Relaxed structures from a DFT study of these cases:
- tetrakis(dimethylamido)hafnium adsorbed on a full inhibitor layer of methanesulfonic acid (bound by MeSO3H → CH3SO3* + ½ H2; 5.4 per nm²) on bare Cu(111)
- the reaction Hf(NMe2)4 → C8H23HfN4* + H* (by C-H scission; Hf(NMe2)4 = tetrakis(dimethylamido)hafnium) at a full inhibitor layer of methanesulfonic acid (bound by MeSO3H → CH3SO3* + ½ H2; 5.4 per nm²) on bare Cu(111)
- the reaction Hf(NMe2)4 → Hf(NMe2)3* + NMe2* (Hf(NMe2)4 = tetrakis(dimethylamido)hafnium) at a full inhibitor layer of methanesulfonic acid (bound by MeSO3H → CH3SO3* + ½ H2; 5.4 per nm²) on bare Cu(111)
- the reaction [CH3O3S]* + Hf(NMe2)4 → NMe2* + [CH3O3S]Hf(NMe2)3* (Hf(NMe2)4 = tetrakis(dimethylamido)hafnium) at a full inhibitor layer of methanesulfonic acid (bound by MeSO3H → CH3SO3* + ½ H2; 5.4 per nm²) on bare Cu(111)
- tetrakis(dimethylamido)hafnium adsorbed on a full inhibitor layer of methanesulfonic acid (bound by MeSO3H → CH3SO3* + ½ H2; 5.4 per nm²), less one molecule per cell, on bare Cu(111)
- the reaction Hf(NMe2)4 → C8H23HfN4* + H* (by C-H scission; Hf(NMe2)4 = tetrakis(dimethylamido)hafnium) at a full inhibitor layer of methanesulfonic acid (bound by MeSO3H → CH3SO3* + ½ H2; 5.4 per nm²), less one molecule per cell, on bare Cu(111)

They can include metastable forms and reference structures, such as a clean host or a free molecule. Learned potentials proposed many of the starting structures, and made any amorphous part.

A slab (C16Cu108H48HfN4O24S8, net moment 0.9 μB), relaxed in r2SCAN+rVV10 with the first 54 atoms held:
209
Lattice="13.0813 0 0 -6.5407 11.3288 0 0 0 30" pbc="T T F"
Cu 2.907 0 6
Cu 7.267 0 6
Cu 11.628 0 6
Cu 0.727 1.259 6
Cu 5.087 1.259 6
Cu 9.448 1.259 6
Cu -1.454 2.518 6
Cu 2.907 2.518 6
Cu 7.267 2.518 6
Cu 0.727 3.776 6
Cu 5.087 3.776 6
Cu 9.448 3.776 6
Cu -1.454 5.035 6
Cu 2.907 5.035 6
Cu 7.267 5.035 6
Cu -3.634 6.294 6
Cu 0.727 6.294 6
Cu 5.087 6.294 6
Cu -1.454 7.553 6
Cu 2.907 7.553 6
Cu 7.267 7.553 6
Cu -3.634 8.811 6
Cu 0.727 8.811 6
Cu 5.087 8.811 6
Cu -5.814 10.07 6
Cu -1.453 10.07 6
Cu 2.907 10.07 6
Cu 1.454 0 8.056
Cu 5.814 0 8.056
Cu 10.174 0 8.056
Cu -0.727 1.259 8.056
Cu 3.634 1.259 8.056
Cu 7.994 1.259 8.056
Cu 1.454 2.518 8.056
Cu 5.814 2.518 8.056
Cu 10.174 2.518 8.056
Cu -0.727 3.776 8.056
Cu 3.634 3.776 8.056
Cu 7.994 3.776 8.056
Cu -2.907 5.035 8.056
Cu 1.454 5.035 8.056
Cu 5.814 5.035 8.056
Cu -0.727 6.294 8.056
Cu 3.634 6.294 8.056
Cu 7.994 6.294 8.056
Cu -2.907 7.553 8.056
Cu 1.454 7.553 8.056
Cu 5.814 7.553 8.056
Cu -5.087 8.811 8.056
Cu -0.727 8.811 8.056
Cu 3.634 8.811 8.056
Cu -2.907 10.07 8.056
Cu 1.454 10.07 8.056
Cu 5.814 10.07 8.056
Cu 6.542 1.215 10.106
Cu 10.885 1.23 10.082
Cu 2.163 1.26 10.115
Cu 0.012 2.496 10.109
Cu 4.354 2.489 10.111
Cu 8.742 2.485 10.113
Cu 6.549 3.739 10.07
Cu 2.169 3.768 10.118
Cu 10.885 3.781 10.125
Cu -0.026 5.007 10.118
Cu 4.356 5.014 10.08
Cu 8.712 5.008 10.139
Cu -2.192 6.283 10.145
Cu 2.183 6.308 10.104
Cu 6.518 6.253 10.065
Cu -0.027 7.545 10.085
Cu 4.326 7.55 10.104
Cu 8.713 7.522 10.064
Cu -2.187 8.804 10.103
Cu 2.175 8.824 10.126
Cu 6.523 8.826 10.077
Cu 4.325 10.048 10.113
Cu -4.412 10.054 10.111
Cu -0.018 10.062 10.107
Cu -2.191 11.319 10.106
Cu 2.186 11.304 10.135
Cu 6.545 11.306 10.136
Cu 7.229 7.511 12.001
Cu 5.098 1.263 12.148
Cu 2.933 2.503 12.145
Cu 7.295 2.453 12.056
Cu 11.631 2.478 12.051
Cu 5.092 3.761 12.056
Cu 7.219 5.026 12.123
Cu 2.915 5.058 12.095
Cu 0.735 6.298 12.061
Cu 5.049 6.341 12.104
Cu 9.37 6.304 12.149
Cu -3.687 8.794 12.051
Cu 0.701 8.781 12.07
Cu 5.064 8.781 12.095
Cu 0.796 11.246 12.122
Cu -3.675 11.294 12.077
Cu 5.067 11.28 12.061
Cu 0.695 1.193 12.186
Cu 9.489 1.193 12.169
Cu 9.435 3.748 12.178
Cu 0.71 3.792 12.158
Cu -1.466 5.011 12.211
Cu -1.443 7.567 12.158
Cu 2.873 7.607 12.211
Cu -1.527 10.051 12.151
Cu 7.207 10.002 12.338
O 6.219 4.145 13.872
O 9.093 3.537 14.14
O 0.7 10.867 14.109
O 9.73 1.178 14.168
O 5.593 1.345 14.18
O 2.914 2.527 14.225
O 0.756 3.686 14.213
O -3.715 6.531 14.189
O -1.537 7.646 14.232
Cu 6.396 7.713 14.214
O -1.689 10.356 14.181
O 0.825 1.264 14.267
O -1.64 5.231 14.31
O 4.134 5.319 14.277
O 2.68 8.335 14.278
N 6.895 9.55 14.254
H -4.132 9.085 14.535
H 4.856 10.135 14.452
H 1.956 5.59 14.643
S -0.632 11.293 14.611
S 1.511 2.502 14.679
S -2.323 6.481 14.689
H 0.507 6.646 14.689
S 5.435 4.961 14.839
S 9.404 2.37 15.002
C 5.79 10.154 15.026
H -1.412 3 15.1
C -4.95 9.579 15.065
C 1.382 6.291 15.237
O 6.215 6.137 15.279
H -4.66 10.614 15.267
H 6.031 11.19 15.279
S 2.378 7.684 15.546
C 10.911 2.755 15.841
H 4.654 3.078 15.938
O 8.383 2.133 15.991
H -5.088 9.093 16.038
H 5.624 9.612 15.969
H 1.082 5.85 16.187
C 5.213 3.956 16.258
O 3.6 7.265 16.295
H 11.196 1.885 16.429
C 1.54 2.578 16.42
C -2.424 6.583 16.436
C -0.562 11.261 16.35
H 10.495 0.002 16.538
H 10.744 3.61 16.492
O 1.632 8.518 16.528
H 6.763 0.63 16.641
H 6.205 3.669 16.609
H -0.315 10.239 16.631
H 2.351 10.625 16.642
H 2.006 3.53 16.672
H -2.731 7.6 16.695
H 5.002 0.211 16.753
H 2.116 1.737 16.817
H 0.515 2.571 16.784
H -3.173 5.862 16.759
H -1.451 6.337 16.861
H 4.669 4.545 16.997
C 3.177 11 17.237
O -3.137 9.59 17.73
H 9.39 0.555 17.797
H 6.079 8.207 17.916
O 3.41 0.684 18.047
O -5.248 10.803 18.034
O -0.011 4.914 18.06
N 3.723 9.997 18.116
Hf 3.008 7.977 18.329
S -3.817 10.74 18.323
H 0.023 8.79 18.405
O 2.081 6.062 18.455
H 6.507 6.595 18.517
H 5.59 10.909 18.45
C 6.049 7.555 18.793
H 2.193 3.303 18.955
C 4.702 10.581 19.009
S 0.917 5.319 19.096
N 4.687 7.373 19.262
C 0.298 9.112 19.409
H 10.822 0.133 19.512
H 0.122 10.195 19.486
H 6.682 8.019 19.561
C 1.684 3.856 19.741
N 1.675 8.786 19.706
H 5.029 9.86 19.755
H -0.369 8.606 20.116
C -3.688 10.515 20.088
H 0.888 3.249 20.169
H 5.008 5.513 20.23
O 0.383 6.052 20.214
H -4.162 9.571 20.35
C 4.616 6.521 20.433
H -2.634 10.496 20.362
H 2.386 4.153 20.518
H 2.348 0.015 20.582
H 3.583 6.414 20.777
C 2.022 9.069 21.078
H 5.2 6.941 21.265
H 3.078 8.868 21.265
H 1.823 10.121 21.324
H 1.42 8.448 21.755

A slab (C15Cu108H45HfN4O21S7), relaxed in r2SCAN+rVV10 with the first 54 atoms held:
201
Lattice="13.0813 0 0 -6.5407 11.3288 0 0 0 30" pbc="T T F"
Cu 2.907 0 6
Cu 7.267 0 6
Cu 11.628 0 6
Cu 0.727 1.259 6
Cu 5.087 1.259 6
Cu 9.448 1.259 6
Cu -1.454 2.518 6
Cu 2.907 2.518 6
Cu 7.267 2.518 6
Cu 0.727 3.776 6
Cu 5.087 3.776 6
Cu 9.448 3.776 6
Cu -1.454 5.035 6
Cu 2.907 5.035 6
Cu 7.267 5.035 6
Cu -3.634 6.294 6
Cu 0.727 6.294 6
Cu 5.087 6.294 6
Cu -1.454 7.553 6
Cu 2.907 7.553 6
Cu 7.267 7.553 6
Cu -3.634 8.811 6
Cu 0.727 8.811 6
Cu 5.087 8.811 6
Cu -5.814 10.07 6
Cu -1.453 10.07 6
Cu 2.907 10.07 6
Cu 1.454 0 8.056
Cu 5.814 0 8.056
Cu 10.174 0 8.056
Cu -0.727 1.259 8.056
Cu 3.634 1.259 8.056
Cu 7.994 1.259 8.056
Cu 1.454 2.518 8.056
Cu 5.814 2.518 8.056
Cu 10.174 2.518 8.056
Cu -0.727 3.776 8.056
Cu 3.634 3.776 8.056
Cu 7.994 3.776 8.056
Cu -2.907 5.035 8.056
Cu 1.454 5.035 8.056
Cu 5.814 5.035 8.056
Cu -0.727 6.294 8.056
Cu 3.634 6.294 8.056
Cu 7.994 6.294 8.056
Cu -2.907 7.553 8.056
Cu 1.454 7.553 8.056
Cu 5.814 7.553 8.056
Cu -5.087 8.811 8.056
Cu -0.727 8.811 8.056
Cu 3.634 8.811 8.056
Cu -2.907 10.07 8.056
Cu 1.454 10.07 8.056
Cu 5.814 10.07 8.056
Cu 6.516 1.237 10.099
Cu 10.904 1.241 10.115
Cu 2.178 1.263 10.092
Cu -0.008 2.506 10.14
Cu 4.356 2.512 10.122
Cu 8.714 2.497 10.064
Cu 10.912 3.747 10.117
Cu 2.169 3.765 10.105
Cu 6.528 3.788 10.102
Cu -0.013 5.017 10.139
Cu 4.348 5.018 10.13
Cu 8.706 5.02 10.082
Cu -2.163 6.273 10.103
Cu 2.158 6.26 10.105
Cu -0.001 7.549 10.149
Cu 4.354 7.521 10.07
Cu 8.701 7.552 10.12
Cu -2.201 8.773 10.097
Cu 2.161 8.811 10.116
Cu 6.532 8.788 10.082
Cu 0.017 10.044 10.114
Cu -4.363 10.052 10.076
Cu 4.334 10.065 10.085
Cu -2.177 11.321 10.067
Cu 2.161 11.313 10.119
Cu 6.534 11.327 10.086
Cu 6.535 6.287 10.152
Cu 7.27 2.505 12.048
Cu 5.052 8.773 12.045
Cu -1.458 10.045 12.029
Cu 7.254 10.049 12.049
Cu 7.226 0.005 12.149
Cu 0.794 1.218 12.121
Cu 5.037 1.232 12.148
Cu 9.425 1.264 12.095
Cu 2.907 2.503 12.141
Cu 5.109 3.739 12.141
Cu 9.424 3.742 12.072
Cu 0.735 6.281 12.144
Cu 5.037 6.311 12.149
Cu 9.44 6.279 12.054
Cu 2.89 7.537 12.055
Cu -3.624 11.299 12.054
Cu 5.081 11.255 12.104
Cu 11.615 2.464 12.2
Cu 0.709 3.748 12.164
Cu -1.515 4.968 12.168
Cu 2.896 5.026 12.167
Cu 7.325 5.03 12.176
Cu -1.492 7.568 12.156
Cu 7.254 7.562 12.2
Cu -3.64 8.82 12.164
Cu 2.902 10.059 12.158
Cu 0.73 8.807 12.265
O 2.236 3.722 13.817
O 6.965 0.174 14.136
O 0.56 6.15 14.143
O -3.874 9.318 14.129
O 5.52 10.951 14.104
O 0.91 1.079 14.19
O 4.717 1.06 14.193
H 9.21 1.716 14.224
O 11.743 2.043 14.21
O 5.24 3.772 14.192
O 5.019 6.201 14.194
O -1.49 7.48 14.222
O 7.061 8.169 14.173
O 2.946 10.367 14.15
O -1.626 5.056 14.277
O 7.233 5.168 14.281
O 1.043 8.867 14.462
S -0.495 0.903 14.618
H 7.694 2.536 14.631
H 9.204 3.464 14.554
S -0.819 6.231 14.649
S 5.812 5.05 14.657
H 3.487 7.64 14.807
H -1.516 9.602 14.839
C 8.758 2.51 14.875
S 5.807 0.473 14.992
H 9.255 6.588 15.006
S -4.91 8.699 15
S 2.177 9.544 15.098
S 2.064 3.856 15.344
H 2.591 1.585 15.679
O 0.678 3.654 15.707
C 3.263 8.283 15.657
C -1.378 10.312 15.651
O 2.674 5.084 15.807
C -4.135 7.306 15.763
H 4.021 2.644 15.851
H 4.177 8.748 16.025
O 6.225 1.309 16.127
C 2.967 2.525 16.072
O -5.337 9.566 16.067
H -2.338 10.56 16.103
H 10.985 2.996 16.163
N 8.99 2.262 16.269
H -3.279 7.697 16.309
O 1.794 10.328 16.289
C 12.534 0.81 16.365
C 5.721 5.014 16.405
C -0.687 6.299 16.398
H 8.227 6.858 16.444
H 2.763 7.687 16.419
H -0.669 9.945 16.39
H 11.487 0.678 16.649
H -0.178 7.231 16.64
H -6.482 11.281 16.647
H -0.15 1.749 16.744
H 6.218 4.101 16.732
H 9.8 4.168 16.695
H 4.661 5.013 16.657
H -0.105 5.43 16.698
C 10.074 3.101 16.759
H 6.217 5.9 16.795
H -1.688 6.269 16.822
H 2.775 2.608 17.142
Hf 8.054 0.878 17.618
H 10.305 2.877 17.802
H 8.029 4.095 17.887
H 3.173 9.509 18.011
H 4.778 10.158 18.385
H -2.135 10.836 18.407
H 5.057 1.163 18.459
H -0.637 8.968 18.537
N -0.025 10.991 18.49
H 1.115 9.237 18.65
N 9.706 0.17 18.689
C 3.717 10.161 18.688
C 5.202 0.146 18.827
C 7.783 3.797 18.904
C 0.145 9.637 18.945
N 7.658 2.362 19.009
H 6.849 4.304 19.198
H 11.511 1.033 19.379
C 10.443 0.969 19.648
H 8.569 4.186 19.574
H 10.042 1.979 19.715
H 3.68 9.718 19.695
H 5.039 0.154 19.917
H 0.067 9.556 20.042
C 7.331 2.019 20.381
H 7.318 0.938 20.519
H 10.4 0.522 20.654
H 6.347 2.416 20.675
H 8.067 2.447 21.079

A slab (C15Cu108H45HfN4O21S7), relaxed in r2SCAN+rVV10 with the first 54 atoms held:
201
Lattice="13.0813 0 0 -6.5407 11.3288 0 0 0 30" pbc="T T F"
Cu 2.907 0 6
Cu 7.267 0 6
Cu 11.628 0 6
Cu 0.727 1.259 6
Cu 5.087 1.259 6
Cu 9.448 1.259 6
Cu -1.454 2.518 6
Cu 2.907 2.518 6
Cu 7.267 2.518 6
Cu 0.727 3.776 6
Cu 5.087 3.776 6
Cu 9.448 3.776 6
Cu -1.454 5.035 6
Cu 2.907 5.035 6
Cu 7.267 5.035 6
Cu -3.634 6.294 6
Cu 0.727 6.294 6
Cu 5.087 6.294 6
Cu -1.454 7.553 6
Cu 2.907 7.553 6
Cu 7.267 7.553 6
Cu -3.634 8.811 6
Cu 0.727 8.811 6
Cu 5.087 8.811 6
Cu -5.814 10.07 6
Cu -1.453 10.07 6
Cu 2.907 10.07 6
Cu 1.454 0 8.056
Cu 5.814 0 8.056
Cu 10.174 0 8.056
Cu -0.727 1.259 8.056
Cu 3.634 1.259 8.056
Cu 7.994 1.259 8.056
Cu 1.454 2.518 8.056
Cu 5.814 2.518 8.056
Cu 10.174 2.518 8.056
Cu -0.727 3.776 8.056
Cu 3.634 3.776 8.056
Cu 7.994 3.776 8.056
Cu -2.907 5.035 8.056
Cu 1.454 5.035 8.056
Cu 5.814 5.035 8.056
Cu -0.727 6.294 8.056
Cu 3.634 6.294 8.056
Cu 7.994 6.294 8.056
Cu -2.907 7.553 8.056
Cu 1.454 7.553 8.056
Cu 5.814 7.553 8.056
Cu -5.087 8.811 8.056
Cu -0.727 8.811 8.056
Cu 3.634 8.811 8.056
Cu -2.907 10.07 8.056
Cu 1.454 10.07 8.056
Cu 5.814 10.07 8.056
Cu 4.357 0.001 10.072
Cu 6.523 1.233 10.123
Cu 10.905 1.25 10.109
Cu 2.169 1.263 10.096
Cu -0.008 2.508 10.14
Cu 4.362 2.505 10.138
Cu 8.713 2.498 10.071
Cu -2.17 3.759 10.124
Cu 2.172 3.763 10.105
Cu 6.531 3.779 10.114
Cu -0.011 5.013 10.145
Cu 4.355 5.011 10.137
Cu 8.705 5.018 10.085
Cu -2.168 6.272 10.105
Cu 2.168 6.259 10.107
Cu -0.014 7.525 10.099
Cu 4.357 7.518 10.079
Cu 8.699 7.554 10.118
Cu -2.203 8.779 10.093
Cu 2.178 8.801 10.09
Cu 6.527 8.787 10.08
Cu -4.369 10.057 10.072
Cu 0.001 10.061 10.075
Cu 4.329 10.066 10.102
Cu 2.162 11.295 10.133
Cu 6.52 11.327 10.092
Cu 6.534 6.283 10.151
Cu -1.455 10.058 12.02
Cu 7.242 10.053 12.041
Cu 0.77 1.209 12.125
Cu 9.424 1.239 12.08
Cu 2.911 2.487 12.143
Cu 7.279 2.489 12.085
Cu 9.43 3.743 12.081
Cu 0.747 6.302 12.133
Cu 9.443 6.286 12.057
Cu 2.892 7.542 12.073
Cu -1.486 7.586 12.146
Cu -3.637 8.824 12.149
Cu 0.71 8.801 12.065
Cu 5.06 8.781 12.053
Cu -3.627 11.307 12.056
Cu 5.043 11.259 12.124
Cu 5.064 1.223 12.191
Cu 11.604 2.493 12.187
Cu 5.115 3.73 12.163
Cu 0.71 3.754 12.167
Cu -1.503 5.005 12.19
Cu 2.906 5.024 12.165
Cu 7.326 5.031 12.17
Cu 5.04 6.313 12.16
Cu 7.258 7.565 12.194
Cu 2.871 10.034 12.219
Cu 0.708 11.31 12.189
O 2.213 3.737 13.773
O -3.885 9.44 14.097
O 4.856 0.898 14.235
O 0.788 1.013 14.167
O 11.761 2.247 14.218
O 5.261 3.79 14.226
O 7.247 5.198 14.246
O 5.029 6.225 14.216
O 0.683 6.327 14.151
O -1.371 7.636 14.222
O 7.056 8.279 14.153
O 2.815 9.627 14.182
O 0.385 10.958 14.192
O 5.214 11.134 14.156
H 9.515 3.092 14.302
O -1.5 5.211 14.264
H 9.073 1.372 14.519
H 7.809 2.621 14.466
S 12.461 1.018 14.627
S 5.834 5.077 14.666
S -0.699 6.387 14.655
C 8.837 2.399 14.834
S 5.88 0.215 15.044
H -3.795 6.737 14.972
S -4.918 8.823 14.976
H -1.834 9.539 15.172
S 2.095 3.855 15.315
H 2.522 1.546 15.524
S 2.592 9.592 15.64
H 4.002 2.539 15.71
O 0.712 3.716 15.707
C -4.124 7.441 15.735
O 2.785 5.033 15.781
H 4.004 7.76 15.817
H 4.91 9.3 15.903
C -1.448 10.241 15.904
C 2.948 2.45 15.953
O 1.426 8.837 16.027
O -5.357 9.694 16.034
O 6.441 1.098 16.078
H 8.632 4.63 16.131
C 4.027 8.762 16.247
O 2.62 10.963 16.229
N 8.959 2.546 16.253
H 10.322 4.152 16.255
H -3.278 7.837 16.293
C 12.451 0.943 16.368
C 5.815 5.065 16.418
C -0.593 6.42 16.404
H 8.243 6.972 16.406
H -0.68 9.783 16.528
H -2.256 10.676 16.492
H 13.032 0.067 16.649
C 9.307 3.907 16.606
H 11.406 0.85 16.663
H -0.188 1.87 16.727
H 4.768 4.999 16.709
H -0.082 5.503 16.692
H -0.01 7.302 16.664
H 6.392 4.2 16.757
H 6.253 6 16.763
H -1.604 6.45 16.805
H 2.785 2.485 17.03
H 3.978 8.719 17.333
Hf 8.135 1.118 17.637
H 9.266 4.055 17.687
H 4.996 1.729 17.837
H 11.001 2.592 17.953
H 4.921 3.376 18.478
C 5.367 2.379 18.626
N 6.81 2.437 18.623
H 1.492 8.676 18.578
N 0.839 10.689 18.616
H 2.775 9.894 18.74
H -1.204 11.139 18.792
H -0.822 9.411 18.876
N 9.623 1.437 19.043
C 10.844 2.206 18.956
C 1.751 9.647 19.026
H 11.723 1.601 19.23
C -0.468 10.421 19.15
H 6.826 4.419 19.349
H 4.981 2.014 19.592
C 7.24 3.425 19.588
H 8.325 3.498 19.623
H 10.829 3.061 19.654
H 1.74 9.514 20.12
H -0.477 10.456 20.254
C 9.438 1.013 20.42
H 8.468 0.536 20.557
H 6.887 3.18 20.603
H 10.22 0.304 20.735
H 9.497 1.873 21.105

A slab (C7Cu108H21O21S7), relaxed in r2SCAN+rVV10 with the first 54 atoms held:
164
Lattice="13.0813 0 0 -6.5407 11.3288 0 0 0 25" pbc="T T F"
Cu 2.907 0 6
Cu 7.267 0 6
Cu 11.628 0 6
Cu 0.727 1.259 6
Cu 5.087 1.259 6
Cu 9.448 1.259 6
Cu -1.454 2.518 6
Cu 2.907 2.518 6
Cu 7.267 2.518 6
Cu 0.727 3.776 6
Cu 5.087 3.776 6
Cu 9.448 3.776 6
Cu -1.454 5.035 6
Cu 2.907 5.035 6
Cu 7.267 5.035 6
Cu -3.634 6.294 6
Cu 0.727 6.294 6
Cu 5.087 6.294 6
Cu -1.454 7.553 6
Cu 2.907 7.553 6
Cu 7.267 7.553 6
Cu -3.634 8.811 6
Cu 0.727 8.811 6
Cu 5.087 8.811 6
Cu -5.814 10.07 6
Cu -1.453 10.07 6
Cu 2.907 10.07 6
Cu 1.454 0 8.056
Cu 5.814 0 8.056
Cu 10.174 0 8.056
Cu -0.727 1.259 8.056
Cu 3.634 1.259 8.056
Cu 7.994 1.259 8.056
Cu 1.454 2.518 8.056
Cu 5.814 2.518 8.056
Cu 10.174 2.518 8.056
Cu -0.727 3.776 8.056
Cu 3.634 3.776 8.056
Cu 7.994 3.776 8.056
Cu -2.907 5.035 8.056
Cu 1.454 5.035 8.056
Cu 5.814 5.035 8.056
Cu -0.727 6.294 8.056
Cu 3.634 6.294 8.056
Cu 7.994 6.294 8.056
Cu -2.907 7.553 8.056
Cu 1.454 7.553 8.056
Cu 5.814 7.553 8.056
Cu -5.087 8.811 8.056
Cu -0.727 8.811 8.056
Cu 3.634 8.811 8.056
Cu -2.907 10.07 8.056
Cu 1.454 10.07 8.056
Cu 5.814 10.07 8.056
Cu 6.517 1.238 10.101
Cu 10.904 1.247 10.104
Cu 2.167 1.255 10.111
Cu -0.013 2.503 10.148
Cu 4.344 2.51 10.107
Cu 8.713 2.5 10.069
Cu 2.163 3.766 10.101
Cu 6.529 3.779 10.106
Cu 10.909 3.759 10.119
Cu -0.014 5.014 10.143
Cu 4.35 5.016 10.131
Cu 8.705 5.022 10.082
Cu -2.167 6.277 10.102
Cu 2.167 6.27 10.13
Cu -0.01 7.535 10.125
Cu 4.346 7.51 10.097
Cu 8.707 7.555 10.115
Cu -2.192 8.796 10.12
Cu 2.173 8.784 10.088
Cu 6.535 8.786 10.071
Cu 0.008 10.044 10.096
Cu -4.364 10.058 10.083
Cu 4.334 10.058 10.08
Cu -2.181 11.306 10.08
Cu 2.163 11.302 10.114
Cu 6.527 11.325 10.094
Cu 6.534 6.281 10.154
Cu 5.079 8.773 12.032
Cu 7.247 10.048 12.05
Cu 7.278 0.023 12.149
Cu 5.047 1.265 12.103
Cu 9.415 1.251 12.096
Cu 2.884 2.496 12.131
Cu 7.281 2.492 12.086
Cu 5.102 3.737 12.124
Cu 9.419 3.737 12.075
Cu 0.729 6.267 12.145
Cu 9.439 6.283 12.055
Cu 2.924 7.519 12.141
Cu 0.731 8.773 12.124
Cu -1.42 10.05 12.094
Cu 2.899 10.07 12.137
Cu 5.046 11.248 12.098
Cu -3.631 11.302 12.083
Cu 0.748 1.204 12.157
Cu 11.579 2.489 12.185
Cu 0.692 3.744 12.171
Cu -1.517 4.991 12.186
Cu 2.903 5.017 12.161
Cu 7.332 5.019 12.173
Cu 5.065 6.296 12.184
Cu -1.49 7.569 12.153
Cu 7.267 7.554 12.182
Cu -3.629 8.82 12.154
O 2.217 8.891 13.695
O 2.175 3.702 13.772
O -0.168 10.636 13.873
O 4.485 0.796 14.035
O 7.045 8.365 14.098
O -3.833 9.402 14.113
O 5.198 11.042 14.118
O 0.64 1.107 14.213
O 11.504 2.15 14.205
O 5.191 3.719 14.157
O -1.581 5.204 14.245
O 0.611 6.298 14.158
O -1.428 7.635 14.237
O 7.29 4.967 14.268
O 5.157 6.157 14.256
S 12.305 0.984 14.622
S 5.865 4.931 14.658
S -0.776 6.373 14.655
S 5.656 0.263 14.794
H 9.153 6.696 14.977
S -4.925 8.847 14.96
H 4.594 8.751 15.169
S 2.306 9.329 15.192
S 2.052 3.832 15.31
O 2.562 10.744 15.258
O 6.496 1.276 15.362
H 2.444 1.526 15.591
H 3.524 7.378 15.638
H -2.081 9.761 15.586
H 3.949 2.494 15.691
O 0.668 3.701 15.702
C -4.242 7.414 15.733
O 2.75 5.013 15.76
C 3.725 8.443 15.751
O 1.163 8.829 15.915
C 2.903 2.434 15.974
O -5.347 9.744 16.003
C -1.532 10.567 16.065
H -3.396 7.752 16.328
C 12.231 0.913 16.367
C 5.814 4.819 16.409
C -0.692 6.371 16.404
H 8.07 6.985 16.371
H 11.182 0.767 16.62
H -0.675 10.188 16.619
H 12.843 0.068 16.677
H -0.467 1.862 16.736
H 6.319 3.894 16.682
H 4.761 4.814 16.688
H -0.154 5.466 16.678
H -0.15 7.269 16.692
H -2.186 11.18 16.684
H 6.322 5.687 16.822
H -1.71 6.352 16.786
H 3.858 8.706 16.8
H 2.775 2.512 17.054
